Relaxed surfaces of Pb3Sn2S4Cs8 (P1)

Miller indices refer to the conventional cell with roughly a = 8.2 Å, b = 8.2 Å, c = 13.7 Å, alpha = 110.8°, beta = 110.8°, gamma = 56.3°. A slab's termination, or an adsorbate's site, needn't be the most stable one. Unless it was free, the lattice is the bulk crystal's, which may come from another functional.

A (110) slab (16 Cs, 6 Pb, 8 S and 4 Sn atoms), relaxed in r2SCAN+rVV10 with the first 16 atoms held:
34
Lattice="7.6618 0 0 -0.045 13.8522 0 0 0 27.2448" pbc="T T F"
Pb 6.394 1.756 11.248
Sn 4.319 13.466 11.447
S 0.888 8.921 11.552
S 3.676 6.211 11.727
Cs 7.121 5.589 12.026
Cs 2.504 2.929 12.11
Cs 4.965 9.582 12.125
Cs 0.642 12.335 12.285
Cs 4.466 5.525 14.96
Cs 1.135 8.289 15.096
Cs 6.336 1.027 15.18
Cs 3.281 12.249 15.197
S 7.513 11.623 15.513
S 4.71 8.93 15.676
Pb 0.462 4.399 15.79
Pb 2.556 2.228 16.032
Cs 0.664 2.531 8.042
Cs 7.02 9.176 8.381
Cs 4.77 5.277 8.519
Cs 2.58 11.874 8.499
S 3.67 8.651 8.725
Pb 4.297 1.447 9.009
S 0.86 5.933 8.957
Pb 6.371 13.149 9.242
Sn 2.259 7.444 10.229
Sn 6.085 10.396 17.008
Pb 2.581 4.68 18.039
Sn 0.521 2.563 18.22
S 4.693 11.919 18.268
S 7.485 9.175 18.509
Cs 0.922 12.59 18.717
Cs 6.458 5.926 18.844
Cs 3.188 8.665 18.844
Cs 4.542 1.461 19.211

A (110) slab (32 Cs, 12 Pb, 16 S and 8 Sn atoms), relaxed in r2SCAN+rVV10 with the first 18 atoms held:
68
Lattice="13.8523 0 0 0.0498 15.3235 0 0 0 29.9206" pbc="T T F"
Cs 5.535 3.178 14.96
Cs 5.56 10.84 14.96
Cs 8.31 6.5 15.096
Cs 8.335 14.162 15.096
Cs 1.031 1.323 15.18
Cs 12.263 4.341 15.197
Cs 1.056 8.984 15.18
Cs 12.288 12.003 15.197
S 11.623 0.111 15.513
S 11.648 7.773 15.513
S 8.94 2.922 15.676
S 8.964 10.584 15.676
Pb 4.423 7.185 15.79
Pb 4.448 14.847 15.79
Pb 2.245 5.098 16.032
Pb 2.27 12.76 16.032
Sn 10.394 1.52 17.004
Sn 10.419 9.182 17.004
Cs 4.84 4.939 7.923
Cs 2.839 14.875 7.944
Cs 12.426 12.776 8.249
Cs 9.141 0.513 8.364
Cs 9.848 8.868 8.534
Cs 11.681 4.964 8.683
Cs 5.63 10.681 8.68
S 8.176 3.756 8.93
S 6.769 7.425 9.029
Pb 1.479 3.425 9.119
Pb 13.713 8.92 9.141
Pb 1.818 11.214 9.117
S 5.936 14.165 9.134
Pb 13.2 1.269 9.173
S 9.268 12.177 9.176
Sn 7.802 5.675 10.313
Sn 7.646 13.268 10.57
Cs 5.769 1.711 10.967
Pb 1.752 1.146 11.22
Pb 2.226 9.091 11.223
S 9.779 6.589 11.323
Sn 13.484 3.149 11.539
Sn 13.705 10.881 11.484
S 8.665 15.078 11.77
S 6.736 11.611 12.023
Cs 2.915 5.29 12.135
Cs 5.757 8.312 12.141
Cs 3.458 13.075 12.065
Cs 12.156 14.576 12.125
Cs 9.652 2.94 12.214
S 6.425 4.955 12.161
Cs 12.931 6.998 12.315
Cs 9.879 10.093 12.285
Pb 4.688 5.066 18.041
Pb 4.726 12.73 18.058
Sn 2.577 7.126 18.229
Sn 2.617 14.795 18.245
S 11.969 10.554 18.268
S 11.861 2.944 18.35
S 9.177 7.851 18.545
Cs 12.739 14.067 18.502
S 9.242 0.144 18.624
Cs 8.513 4.588 18.708
Cs 12.618 6.759 18.745
Cs 5.914 1.175 18.831
Cs 8.676 12.039 18.831
Cs 5.91 8.872 18.853
Cs 1.528 3.115 19.196
Cs 1.546 10.745 19.224
Cs 10.785 1.585 21.184

A (001) slab (8 Cs, 3 Pb, 4 S and 2 Sn atoms), relaxed in r2SCAN+rVV10 with the first 5 atoms held:
17
Lattice="7.6618 0 0 -3.8369 7.379 0 0 0 27.8636" pbc="T T F"
Sn 0.528 2.123 12.215
Cs 2.499 6.111 12.404
Cs 4.512 2.442 13.587
Cs -0.511 5.08 14.824
S 3.721 5.121 15.524
Cs 0.705 7.282 8.408
Pb 0.462 0.635 9.517
Cs -1.552 4.009 9.577
Pb 2.552 2.773 10.123
Pb -1.314 7.37 11.663
Cs 1.102 1.177 16.095
S 4.79 0.413 16.455
Sn 2.316 5.95 17.29
S 0.808 4.202 17.995
Cs 5.058 3.384 18.298
S 3.688 6.731 19.074
Cs -0.539 6.943 19.559
